Relaxed point defects in Pd5Al2Si (Pbam)

Each is one defect in a periodic cell, named by the atoms that it adds and removes. Nearby atoms may have rearranged, and its site needn't be the most stable one. Unless it was free, the lattice is the bulk crystal's, which may come from another functional.

One interstitial Ni atom (Al16NiPd40Si8), relaxed in r2SCAN with the lattice free:
65
Lattice="-5.949 -0.0364 -7.9158 5.7367 -0.0122 -7.7646 5.812 -10.1939 0.0438" pbc="T T T"
Al 0.004 -2.021 -14.143
Al 4.763 -8.625 -13.706
Al 2.337 -6.723 -13.718
Al 3.41 -3.542 -13.5
Pd 4.779 -5.918 -13.318
Pd 1.739 -2.115 -12.184
Pd 6.567 -7.727 -12.026
Si 8.057 -9.891 -11.934
Pd 2.181 -5.066 -11.872
Pd -0.95 -2.882 -11.866
Pd -0.543 -0.087 -11.888
Pd 3.416 -7.973 -11.562
Si -3.039 -0.09 -11.629
Pd 4.407 -5.592 -10.227
Al 3.053 -3.34 -10.204
Pd 3.603 -0.883 -10.236
Al 0.655 -1.381 -9.959
Al 5.142 -8.571 -9.865
Al 1.913 -6.735 -9.811
Pd -0.889 -6.137 -9.765
Pd 0.618 -3.891 -9.831
Pd 7.499 -9.102 -9.697
Al -2.267 -3.532 -9.667
Pd -1.866 -1.068 -9.68
Al 8.069 -6.599 -9.606
Pd 1.838 -9.419 -9.432
Pd 6.943 -4.345 -9.385
Pd 4.725 -3.066 -8.252
Pd 3.691 -7.586 -8.214
Pd 2.511 -5.013 -8.066
Si 5.118 -5.443 -7.972
Pd 2.044 -2.248 -7.982
Pd 5.074 -0.177 -7.957
Si 2.718 -0.023 -7.914
Pd 9.399 -7.929 -7.848
Pd -2.55 -5.099 -7.75
Pd 5.846 -10.207 -7.741
Si -0.015 -5.095 -7.701
Pd -3.548 -2.193 -7.72
Si 3.322 -10.045 -7.614
Pd 0.637 -7.44 -7.577
Pd 6.561 -7.302 -7.6
Pd -0.729 -2.797 -7.607
Pd 1.208 -10.056 -6.324
Pd 6.611 -4.398 -6.277
Al 3.709 -3.797 -5.992
Ni 3.063 -8.512 -5.893
Al 2.128 -6.334 -5.888
Pd 7.865 -9.194 -5.783
Pd 1.173 -3.971 -5.811
Al 0.75 -1.503 -5.765
Pd 3.563 -1.269 -5.839
Al 5.348 -8.788 -5.691
Pd 4.629 -6.326 -5.748
Pd -1.745 -0.902 -5.61
Si 5.733 -5.092 -3.987
Pd 6.538 -7.407 -3.912
Si 0.616 -5.209 -3.791
Pd -0.576 -3.007 -3.793
Pd 3.093 -5.068 -3.748
Pd 0.397 -0.072 -3.746
Pd 2.217 -2.338 -3.617
Pd 3.722 -7.944 -3.493
Al 5.437 -8.605 -1.854
Al 0.664 -1.644 -1.753
